Relaxed structures from a DFT study of these cases:
- Al on Zn's site with added H near the interface of amorphous HfO2 on amorphous InGaZn4O7
- Al on Zn's site near the interface of amorphous HfO2 on amorphous InGaZn4O7

They can include metastable forms and reference structures, such as a clean host or a free molecule. Learned potentials proposed many of the starting structures, and made any amorphous part.

A periodic cell (AlGa11Hf40In11O157Zn43, charge +1), relaxed in r2SCAN:
263
Lattice="11 0 0 0 11 0 0 0 26.5684" pbc="T T T"
O 4.384 8.604 0.119
O 2.95 6.463 0.638
O 10.939 7.12 0.555
In 1.511 2.503 0.853
O 6.764 8.967 0.919
O 9.713 9.501 0.872
Zn 7.343 7.114 1.132
Zn 0.163 10.782 1.056
O 6.179 5.551 1.32
Zn 5.907 1.798 1.442
Zn 2.868 8.365 1.448
O 1.3 4.468 1.47
O 1.865 9.961 1.494
O 5.184 10.98 1.523
In 7.984 10.511 1.589
O 10.883 1.574 2.021
Zn 4.427 6.018 1.965
Zn 3.338 0.051 2.149
Zn 10.164 7.933 2.187
O 7.821 1.448 2.302
O 2.655 1.858 2.478
Zn 5.545 9.144 2.536
O 5.426 3.242 2.6
O 8.921 4.131 2.691
Zn 6.947 4.374 2.703
Ga 9.321 2.365 2.773
O 8.429 7.258 2.797
O 4.238 7.8 2.866
Zn 1.481 5.167 3.22
O 3.463 5.418 3.605
O 0.13 6.506 3.644
O 7.064 9.958 3.586
Zn 1.007 1.838 3.716
In 3.756 3.218 3.749
O 10.281 9.18 3.902
O 4.023 10.577 3.993
In 9.063 5.718 4.14
Zn 5.812 0.251 4.386
O 1.735 3.523 4.443
O 9.985 1.883 4.516
Zn 8.228 8.706 4.491
O 7.11 4.885 4.633
Ga 3.64 7.04 4.609
O 2.216 8.356 4.59
Zn 10.171 10.946 4.713
Ga 0.426 7.958 4.75
O 1.305 0.309 5.098
O 5.043 2.07 5.051
Ga 2.774 10.04 5.161
Zn 6.386 3.368 5.48
O 8.295 7.197 5.696
O 5.083 7.392 5.696
Zn 1.081 4.696 5.922
O 10.078 4.971 5.885
Zn 9.6 3.074 6.11
Zn 6.55 6.153 6.097
O 8.918 10.377 6.087
O 2.429 6.085 6.257
O 6.044 10.854 6.379
Ga 1.208 1.376 6.642
O 0.107 7.919 6.553
O 7.803 2.423 6.735
Zn 5.405 8.988 6.745
Zn 4.705 1.299 6.785
Ga 7.728 0.499 6.929
O 0.499 3.027 6.949
O 5.399 4.523 6.911
O 3.371 9.53 6.866
Zn 10.262 9.572 7.337
O 2.874 1.159 7.411
In 9.508 6.573 7.352
Zn 3.744 5.299 7.508
Zn 2.018 7.651 7.514
O 0.076 0.353 7.686
O 7.694 5.503 8.014
In 6.653 3.629 8.408
O 6.388 8.333 8.352
Ga 2.707 10.471 8.44
O 5.259 2.032 8.517
O 7.721 0.274 8.742
Zn 0.664 3.922 8.747
O 9.443 8.412 8.735
O 1.45 9.126 8.71
O 10.784 5.657 8.8
O 3.514 6.908 8.816
O 2.631 4.176 8.936
Zn 3.337 2.378 9.219
Ga 0.256 0.94 9.43
Zn 4.664 8.345 9.45
Zn 5.789 0.547 9.622
In 6.785 6.441 9.627
O 4.232 10.248 9.577
O 2.06 0.766 9.829
O 10.693 2.611 9.82
In 7.743 9.347 9.783
O 5.349 4.939 10.126
In 10.992 8.97 10.23
Zn 8.313 1.34 10.445
O 7.395 3.11 10.412
O 10.111 10.907 10.391
In 3.292 5.595 10.477
Ga 10.387 5.974 10.549
O 8.512 6.119 10.891
O 6.067 7.964 10.861
O 4.089 2.07 11.044
O 0.669 7.2 11.148
O 6.954 10.981 11.095
Zn 5.569 3.347 11.352
O 8.976 8.848 11.484
In 3.373 10.935 11.492
Zn 8.479 4.256 11.607
O 10.502 4.535 11.72
O 1.569 9.673 11.694
Zn 10.753 2.572 11.776
O 3.495 7.275 11.916
O 2.419 4.588 12.131
Zn 9.436 10.583 12.264
O 9.098 1.551 12.36
Zn 2.729 2.591 12.389
Al 1.925 8.036 12.375
Zn 8.275 7.389 12.527
Ga 5.14 7.954 12.552
O 4.83 9.77 12.564
O 1.004 1.716 12.951
Zn 6.487 10.775 12.963
Zn 0.673 5.243 13.115
O 5.148 3.919 13.213
O 3.713 0.881 13.436
O 6.515 6.978 13.369
O 8.199 4.057 13.519
Zn 1.087 10.722 13.611
O 1.32 6.979 13.699
Zn 3.482 4.872 13.781
O 6.597 1.576 13.878
Zn 6.503 5.054 13.912
O 9.475 6.604 13.877
O 10.247 9.896 13.906
Ga 8.334 2.243 13.956
O 2.351 9.204 14.007
O 7.252 9.538 14.288
O 2.849 3.058 14.419
Zn 10.673 8.003 14.38
Zn 4.106 10.17 14.497
O 10.937 4.124 14.612
Hf 4.792 2.165 14.68
O 4.604 8.144 14.721
Hf 1.036 2.45 15.009
O 9.546 1.551 15.238
Hf 9.268 5.152 15.272
Hf 2.601 7.683 15.339
O 3.035 5.713 15.439
Hf 8.823 10.257 15.426
O 1.282 0.491 15.477
Hf 6.56 7.813 15.512
O 7.247 5.841 15.575
O 4.751 0.595 15.986
O 4.979 3.713 16.054
O 8.124 3.657 16.149
O 0.697 8.03 16.113
O 8.542 8.308 16.116
O 7.561 0.478 16.46
O 1.742 3.195 16.785
O 10.252 9.986 16.8
O 9.796 5.982 17.005
O 5.389 6.587 16.99
O 2.971 8.935 16.952
O 5.944 9.085 17.025
Hf 3.287 4.593 17.148
Hf 1.316 10.247 17.083
Hf 8.702 2.044 17.265
Hf 6.562 4.714 17.33
Hf 10.165 7.929 17.514
Hf 5.849 0.05 17.618
O 10.184 3.509 18.059
Hf 4.47 7.935 18.14
O 1.897 0.735 18.183
O 10.172 1.034 18.329
O 7.229 2.921 18.332
O 2.934 6.314 18.251
O 4.838 4.328 18.476
Hf 0.84 2.356 18.569
O 7.66 5.827 18.674
O 0.496 9.211 18.743
O 7.512 0.353 18.93
O 8.8 8.647 18.918
O 4.664 9.919 18.922
O 2.277 3.884 19.143
O 0.126 6.624 19.133
O 5.101 1.528 19.183
Hf 9.521 5.111 19.162
Hf 9.315 10.606 19.587
O 5.584 7.452 19.797
Hf 4.18 3.296 20.08
Hf 1.75 5.707 20.072
Hf 7.172 2.03 20.303
Hf 7.631 7.707 20.273
O 8.599 3.661 20.404
Hf 4.362 0.04 20.531
O 0.579 2.08 20.559
O 2.687 7.572 20.634
Hf 1.142 8.931 20.58
O 2.398 10.452 20.636
O 8.931 1.146 20.841
O 10.883 4.685 20.769
O 8.914 6.41 20.929
O 5.872 3.457 21.104
O 10.823 10.427 21.069
O 3.338 1.76 21.154
O 3.489 4.975 21.194
O 8.3 9.54 21.253
O 6.153 0.55 21.416
Hf 9.927 2.768 21.615
Hf 4.663 7.399 21.671
O 4.702 9.47 21.843
Hf 1.581 0.879 21.891
O 6.684 7.993 22.145
O 10.917 7.968 22.057
O 1.358 5.914 22.315
Hf 10.152 5.909 22.471
O 5.705 5.897 22.616
O 7.829 2.567 22.681
Hf 6.576 10.046 22.697
O 1.667 3.14 22.923
Hf 9.883 9.899 22.884
O 10.815 1.155 23.006
Hf 6.499 4.093 22.987
O 1.552 9.677 22.958
Hf 2.862 4.61 23.131
O 10.257 3.961 23.244
O 8.23 5.505 23.439
O 3.547 7.329 23.357
Hf 1.5 7.664 23.49
O 8.262 10.915 23.54
O 4.575 3.49 23.627
O 2.461 0.924 23.758
O 8.808 8.3 23.788
Hf 7.083 7.103 24.102
O 5.702 0.619 24.234
Hf 0.451 2.49 24.549
O 10.908 6.724 24.485
O 6.037 8.915 24.486
Hf 7.716 1.514 24.666
O 2.399 5.696 24.815
O 10.762 9.693 24.757
Hf 4.062 1.88 24.869
Zn 9.082 4.181 24.932
O 7.144 3.589 24.98
Hf 1.836 10.428 24.985
O 9.494 2.109 25.159
O 5.581 6.113 25.238
O 2.125 8.419 25.285
O 2.353 2.933 25.545
Hf 3.891 7.155 25.46
Hf 9.823 8.112 25.661
O 3.643 0.034 25.807
O 10.927 4.134 25.764
O 8.164 7.009 25.911
O 0.816 0.884 26.036
Hf 5.542 10.181 26.08
O 7.274 0.38 26.312
Zn 5.89 4.41 26.289
O 5.082 2.615 26.403
Hf 1.074 5.646 26.419

A periodic cell (AlGa11Hf40In11O157Zn43, net moment 1 μB), relaxed in r2SCAN:
263
Lattice="11 0 0 0 11 0 0 0 26.5684" pbc="T T T"
O 4.385 8.597 0.119
O 10.937 7.103 0.548
O 2.944 6.457 0.652
In 1.471 2.51 0.846
O 6.758 8.961 0.925
O 9.708 9.484 0.874
Zn 7.33 7.105 1.121
Zn 0.135 10.786 1.056
O 6.169 5.542 1.308
Zn 5.893 1.787 1.443
Zn 2.863 8.359 1.448
O 1.872 9.968 1.384
O 1.274 4.471 1.471
O 5.165 10.973 1.511
In 7.982 10.502 1.593
O 10.853 1.569 2.016
Zn 4.423 6.007 1.972
Zn 3.317 0.053 2.136
Zn 10.16 7.918 2.181
O 7.798 1.445 2.289
O 2.623 1.852 2.471
Zn 5.525 9.144 2.527
O 5.393 3.24 2.58
O 8.897 4.134 2.663
Zn 6.92 4.364 2.696
Ga 9.294 2.369 2.762
O 8.414 7.259 2.784
O 4.223 7.797 2.863
Zn 1.462 5.178 3.216
O 3.445 5.414 3.599
O 0.107 6.52 3.641
O 7.036 9.965 3.582
Zn 0.979 1.843 3.715
In 3.729 3.212 3.743
O 10.254 9.186 3.9
O 3.987 10.577 3.991
In 9.044 5.711 4.121
Zn 5.778 0.244 4.397
O 1.707 3.528 4.43
Zn 8.196 8.688 4.444
O 9.955 1.895 4.502
O 7.089 4.891 4.615
Ga 3.604 7.037 4.606
O 2.187 8.366 4.552
Zn 10.13 10.959 4.686
Ga 0.402 7.969 4.759
O 5.021 2.069 5.044
O 1.273 0.31 5.093
Ga 2.738 10.038 5.162
Zn 6.364 3.375 5.476
O 8.28 7.206 5.671
O 5.05 7.399 5.689
Zn 1.059 4.693 5.905
O 10.061 4.973 5.87
Zn 9.569 3.075 6.099
Zn 6.529 6.164 6.08
O 8.88 10.425 6.075
O 2.394 6.104 6.223
O 5.993 10.853 6.397
Ga 1.191 1.357 6.646
O 0.104 7.963 6.573
O 7.773 2.436 6.73
Zn 4.673 1.326 6.787
Zn 5.344 8.983 6.761
Ga 7.676 0.521 6.928
O 0.464 3.003 6.934
O 5.383 4.531 6.889
O 3.279 9.503 6.886
In 9.485 6.578 7.321
Zn 10.17 9.594 7.298
O 2.854 1.148 7.437
Zn 3.729 5.322 7.451
Zn 2.01 7.681 7.528
O 0.128 0.291 7.727
O 7.68 5.53 7.994
In 6.639 3.656 8.403
O 6.323 8.341 8.36
O 5.241 2.051 8.522
Ga 2.676 10.468 8.483
O 7.711 0.289 8.746
Zn 0.657 3.928 8.704
O 9.364 8.432 8.701
O 10.771 5.663 8.764
O 3.508 6.894 8.774
O 2.616 4.167 8.903
O 1.504 9.075 8.885
Zn 3.327 2.379 9.217
Ga 0.265 0.97 9.445
Zn 4.604 8.342 9.498
Zn 5.763 0.558 9.609
In 6.764 6.477 9.605
O 4.217 10.262 9.61
O 10.694 2.642 9.817
In 7.657 9.363 9.795
O 2.055 0.771 9.879
O 5.361 4.95 10.106
In 10.854 8.974 10.174
Zn 8.282 1.381 10.423
O 7.392 3.152 10.423
In 3.317 5.551 10.422
O 10.142 10.934 10.417
Ga 10.345 5.951 10.499
O 8.494 6.152 10.886
O 6.086 8.019 10.88
O 6.927 0.023 11.102
O 4.061 2.145 11.066
O 0.611 7.224 11.082
Zn 5.583 3.376 11.36
In 3.37 0.004 11.538
O 8.958 8.885 11.469
Zn 8.462 4.296 11.627
O 10.505 4.597 11.746
O 3.534 7.348 11.727
Zn 10.76 2.637 11.771
O 1.69 9.706 12.013
Al 1.913 7.959 12.093
O 2.403 4.725 12.175
Zn 9.421 10.642 12.245
O 9.089 1.621 12.312
Zn 2.728 2.702 12.4
Zn 8.278 7.417 12.53
Ga 5.122 8.009 12.556
O 4.777 9.819 12.631
O 1.014 1.845 12.981
Zn 6.45 10.808 12.959
Zn 0.641 5.433 13.131
O 5.164 3.99 13.207
O 6.504 7.028 13.38
O 3.689 0.958 13.478
O 8.214 4.126 13.553
O 1.461 7.248 13.639
Zn 1.069 10.883 13.721
O 6.565 1.619 13.837
Zn 3.529 4.978 13.797
Ga 8.291 2.294 13.886
Zn 6.51 5.102 13.938
O 9.556 6.689 13.862
O 10.232 9.994 13.871
Zn 10.732 8.142 14.336
O 7.213 9.57 14.279
O 2.924 3.17 14.426
Zn 4.082 10.271 14.59
Hf 4.807 2.216 14.698
O 10.953 4.318 14.651
O 4.503 8.17 14.652
O 2.192 9.744 14.927
Hf 1.097 2.689 15.01
O 9.356 1.555 15.2
Hf 9.27 5.281 15.333
Hf 2.582 7.731 15.437
Hf 8.777 10.309 15.392
O 3.031 5.756 15.479
Hf 6.52 7.851 15.508
O 0.982 0.859 15.629
O 7.255 5.903 15.591
O 4.772 0.67 16.027
O 5.049 3.766 16.054
O 0.637 7.814 16.096
O 8.48 8.336 16.126
O 8.188 3.762 16.213
O 7.564 0.444 16.55
O 10.313 9.938 16.599
O 1.802 3.315 16.822
Hf 1.348 10.297 16.904
O 5.364 6.563 16.997
O 5.861 9.096 16.983
O 9.79 6.003 17.129
Hf 8.741 2.078 17.226
Hf 3.356 4.629 17.181
O 2.907 8.759 17.187
Hf 6.587 4.707 17.366
Hf 10.143 7.996 17.485
Hf 5.855 0.061 17.673
O 1.976 0.715 18.109
O 10.228 3.493 18.07
Hf 4.482 7.906 18.195
O 10.163 0.992 18.276
O 7.231 2.848 18.317
O 2.979 6.242 18.357
Hf 0.893 2.301 18.53
O 4.884 4.268 18.517
O 0.399 9.345 18.632
O 7.662 5.792 18.729
O 8.776 8.649 18.918
O 7.482 0.271 19.017
O 4.732 9.871 18.965
O 5.085 1.484 19.208
O 2.31 3.809 19.207
Hf 9.548 5.107 19.188
O 0.246 6.798 19.28
Hf 9.341 10.598 19.58
O 5.628 7.412 19.836
Hf 4.18 3.223 20.104
Hf 1.81 5.662 20.115
Hf 7.194 1.984 20.32
Hf 7.657 7.693 20.305
O 8.635 3.628 20.376
Hf 1.074 8.783 20.402
O 0.618 1.992 20.521
O 2.389 10.313 20.587
Hf 4.35 10.964 20.56
O 10.93 4.659 20.739
O 2.72 7.554 20.664
O 8.973 1.121 20.839
O 8.958 6.389 20.938
O 10.863 10.339 21.05
O 5.888 3.408 21.113
O 3.329 1.663 21.192
O 3.547 4.97 21.209
O 8.338 9.509 21.28
O 6.152 0.514 21.433
Hf 9.996 2.74 21.578
Hf 4.683 7.362 21.683
Hf 1.574 0.725 21.866
O 4.703 9.432 21.888
O 10.947 7.962 22.052
O 6.701 7.976 22.165
O 1.385 5.905 22.324
Hf 10.189 5.894 22.493
O 5.742 5.869 22.633
O 7.848 2.53 22.664
Hf 6.585 10.031 22.722
O 1.702 3.193 22.93
Hf 9.894 9.856 22.865
O 10.819 1.138 22.95
Hf 6.529 4.056 22.985
O 1.586 9.708 23.018
O 10.284 3.937 23.21
Hf 2.916 4.625 23.152
O 3.568 7.285 23.372
O 8.263 5.476 23.451
Hf 1.536 7.687 23.459
O 8.281 10.878 23.55
O 4.607 3.461 23.626
O 2.357 0.96 23.8
O 8.839 8.249 23.774
Hf 7.098 7.07 24.104
O 5.722 0.583 24.226
Hf 0.518 2.446 24.502
O 10.945 6.713 24.472
O 6.063 8.885 24.504
Hf 7.745 1.487 24.66
O 2.438 5.66 24.847
O 10.754 9.683 24.764
Hf 4.059 1.863 24.86
Zn 9.125 4.127 24.911
O 7.17 3.56 24.976
Hf 1.831 10.409 25.04
O 9.531 2.083 25.115
O 5.589 6.092 25.245
O 2.124 8.383 25.284
Hf 3.898 7.135 25.477
O 2.389 2.91 25.569
O 10.974 4.096 25.737
Hf 9.838 8.093 25.653
O 3.663 0.012 25.768
O 8.171 7.005 25.915
O 0.805 0.884 26.05
Hf 5.557 10.166 26.074
O 7.293 0.359 26.307
Zn 5.902 4.384 26.279
O 5.103 2.585 26.38
Hf 1.081 5.635 26.407

A periodic cell (AlGa11Hf40In11O157Zn43, charge +1), relaxed in r2SCAN:
263
Lattice="11 0 0 0 11 0 0 0 26.5684" pbc="T T T"
O 4.415 8.613 0.081
O 2.97 6.473 0.628
O 10.954 7.124 0.56
In 1.48 2.545 0.85
O 6.781 8.985 0.913
O 9.724 9.501 0.904
Zn 0.142 10.814 1.05
Zn 7.333 7.123 1.12
O 6.174 5.557 1.314
Zn 2.878 8.387 1.377
O 1.887 9.995 1.354
Zn 5.88 1.823 1.464
O 1.303 4.508 1.479
O 5.178 10.998 1.5
In 7.992 10.534 1.585
O 10.852 1.598 2.019
Zn 4.41 5.995 1.956
Zn 3.325 0.081 2.12
Zn 10.162 7.926 2.202
O 7.786 1.473 2.283
O 2.616 1.872 2.484
Zn 5.546 9.19 2.494
O 5.362 3.276 2.605
O 8.884 4.144 2.691
Zn 6.908 4.379 2.712
Ga 9.286 2.38 2.77
O 8.409 7.266 2.8
O 4.255 7.829 2.812
Zn 1.454 5.2 3.238
O 3.434 5.47 3.636
O 7.048 9.984 3.59
Zn 0.966 1.854 3.721
O 0.089 6.518 3.676
In 3.708 3.231 3.773
O 10.251 9.18 3.945
O 3.977 10.567 3.971
In 9.02 5.718 4.147
Zn 5.76 0.216 4.431
Zn 8.182 8.68 4.448
O 9.933 1.882 4.511
O 1.693 3.546 4.452
Ga 3.68 7.142 4.517
O 7.062 4.883 4.639
O 2.188 8.351 4.574
Zn 10.101 10.949 4.732
Ga 0.398 7.955 4.804
O 1.268 0.321 5.093
O 4.991 2.06 5.066
Ga 2.727 10.046 5.153
Zn 6.328 3.37 5.5
O 8.235 7.208 5.696
O 5.024 7.42 5.727
O 9.998 4.958 5.894
Zn 0.996 4.677 5.951
Zn 9.516 3.059 6.106
Zn 6.493 6.159 6.096
O 8.876 10.438 6.149
O 2.261 6.05 6.432
O 5.978 10.839 6.421
O 0.043 7.943 6.599
Ga 1.164 1.355 6.652
Zn 4.647 1.295 6.809
O 7.734 2.425 6.766
O 0.401 2.978 6.94
O 5.346 4.545 6.9
Zn 5.288 8.979 6.878
O 3.293 9.569 6.863
Ga 7.644 0.51 6.984
In 9.436 6.573 7.355
Zn 10.154 9.566 7.375
O 2.818 1.181 7.46
Zn 3.699 5.315 7.502
O 0.144 0.255 7.732
Zn 1.876 7.54 7.695
O 7.625 5.537 8.023
In 6.582 3.669 8.437
Ga 2.631 10.449 8.439
O 5.225 2.051 8.527
O 6.269 8.343 8.482
Zn 0.637 3.905 8.708
O 7.636 0.263 8.804
O 10.759 5.645 8.751
O 9.381 8.401 8.783
O 2.597 4.098 8.911
O 1.475 9.051 8.888
O 3.501 6.875 8.953
Zn 3.304 2.312 9.218
Ga 0.193 0.929 9.452
O 4.196 10.332 9.518
Zn 5.728 0.56 9.643
In 6.693 6.48 9.637
Zn 4.517 8.398 9.719
O 10.703 2.62 9.823
O 1.984 0.713 9.895
In 7.675 9.34 9.855
O 5.361 4.861 10.066
In 10.906 8.963 10.326
O 7.379 3.098 10.435
O 10.001 10.914 10.366
Zn 8.241 1.322 10.482
In 3.267 5.4 10.464
Ga 10.368 5.952 10.495
O 8.487 6.149 10.859
O 0.781 7.112 11.039
O 6.081 7.959 11.013
O 4.053 2.051 11.071
O 6.82 10.947 11.18
Zn 5.583 3.312 11.369
O 8.966 8.848 11.52
In 3.221 10.878 11.486
Zn 8.44 4.287 11.602
O 10.434 4.572 11.723
O 3.668 8.849 11.749
Zn 10.787 2.635 11.774
O 1.291 9.645 11.97
O 2.168 4.453 12.092
Al 2.095 7.966 12.088
O 9.115 1.609 12.325
Zn 2.666 2.594 12.276
O 3.639 6.518 12.254
Zn 9.392 10.627 12.263
Zn 8.248 7.364 12.53
Ga 5.017 7.755 12.605
O 1.027 1.695 12.94
Zn 6.296 10.894 13.039
Zn 0.614 5.427 13.085
O 5.179 3.93 13.192
O 4.336 0.36 13.282
O 8.236 4.132 13.546
O 6.523 6.967 13.452
Zn 3.497 4.988 13.57
O 1.465 7.271 13.611
Zn 0.955 10.787 13.699
O 9.592 6.655 13.833
O 6.673 1.671 13.916
Ga 8.386 2.311 13.918
O 10.136 9.964 13.911
Zn 6.507 5.039 13.988
O 3.03 2.826 14.261
Zn 10.743 8.13 14.285
O 7.122 9.607 14.277
O 4.503 8.268 14.507
O 10.987 4.244 14.609
Hf 4.922 2.249 14.724
O 2.156 9.722 14.886
Zn 4.071 10.234 14.872
Hf 1.164 2.624 14.967
O 9.408 1.533 15.234
Hf 9.303 5.24 15.29
O 3.037 5.677 15.361
Hf 2.565 7.665 15.389
Hf 8.732 10.277 15.42
Hf 6.531 7.834 15.494
O 0.974 0.831 15.623
O 7.292 5.882 15.623
O 5.128 3.765 16.015
O 4.74 0.721 16.074
O 0.656 7.782 16.075
O 8.449 8.321 16.111
O 8.218 3.732 16.194
O 7.555 0.467 16.557
O 10.299 9.9 16.623
O 1.905 3.281 16.738
O 5.322 6.59 16.919
O 5.829 9.123 16.941
Hf 1.341 10.264 16.888
Hf 3.391 4.662 17.136
O 9.794 5.979 17.078
O 2.955 8.781 17.09
Hf 8.778 2.067 17.23
Hf 6.649 4.712 17.369
Hf 10.172 7.951 17.49
Hf 5.862 0.085 17.691
O 1.991 0.682 18.088
O 10.28 3.483 18.055
Hf 4.484 7.931 18.165
O 10.2 0.976 18.278
O 7.278 2.887 18.326
O 2.962 6.272 18.282
Hf 0.938 2.289 18.499
O 4.912 4.299 18.474
O 0.498 9.256 18.619
O 7.696 5.832 18.717
O 8.812 8.656 18.907
O 7.497 0.302 19.021
O 4.739 9.888 18.967
O 2.333 3.834 19.144
O 5.109 1.508 19.194
Hf 9.593 5.109 19.163
O 0.197 6.701 19.186
Hf 9.339 10.612 19.59
O 5.64 7.419 19.803
Hf 4.204 3.256 20.073
Hf 1.807 5.673 20.076
Hf 7.226 2.024 20.335
Hf 7.679 7.683 20.276
O 8.668 3.653 20.382
Hf 1.134 8.857 20.433
O 0.656 2.016 20.493
Hf 4.389 0.003 20.564
O 2.736 7.563 20.613
O 2.426 10.366 20.618
O 10.962 4.664 20.736
O 9.001 1.151 20.836
O 8.983 6.396 20.927
O 10.88 10.377 21.035
O 5.902 3.449 21.093
O 3.367 1.71 21.18
O 3.535 4.968 21.182
O 8.357 9.525 21.27
O 6.182 0.541 21.434
Hf 10.04 2.767 21.564
Hf 4.706 7.384 21.661
Hf 1.607 0.792 21.878
O 4.742 9.45 21.867
O 10.973 7.976 22.033
O 6.73 7.976 22.138
O 1.401 5.923 22.309
Hf 10.201 5.913 22.484
O 7.84 2.55 22.649
O 5.736 5.889 22.62
Hf 6.635 10.031 22.691
O 10.841 1.164 22.947
O 1.7 3.176 22.901
Hf 9.938 9.876 22.868
Hf 6.531 4.08 22.981
O 1.561 9.727 23.016
Hf 2.908 4.622 23.125
O 10.298 3.961 23.207
O 3.583 7.336 23.35
O 8.271 5.495 23.442
Hf 1.548 7.696 23.461
O 8.312 10.898 23.533
O 4.608 3.482 23.619
O 2.395 0.969 23.804
O 8.869 8.268 23.768
Hf 7.126 7.094 24.097
O 5.738 0.617 24.234
Hf 0.517 2.471 24.511
O 10.959 6.734 24.477
O 6.099 8.915 24.477
Hf 7.758 1.503 24.641
O 2.447 5.688 24.815
O 10.761 9.716 24.786
Hf 4.077 1.889 24.87
Zn 9.131 4.15 24.906
O 7.179 3.576 24.969
Hf 1.846 10.43 25.047
O 9.542 2.109 25.11
O 5.617 6.112 25.233
O 2.137 8.403 25.284
Hf 3.924 7.149 25.443
O 2.393 2.943 25.561
O 10.981 4.123 25.743
Hf 9.855 8.115 25.662
O 3.681 0.038 25.777
O 8.185 7.031 25.915
Hf 5.582 10.194 26.048
O 0.821 0.914 26.054
O 7.321 0.371 26.29
Zn 5.924 4.407 26.273
O 5.107 2.62 26.398
Hf 1.099 5.66 26.399
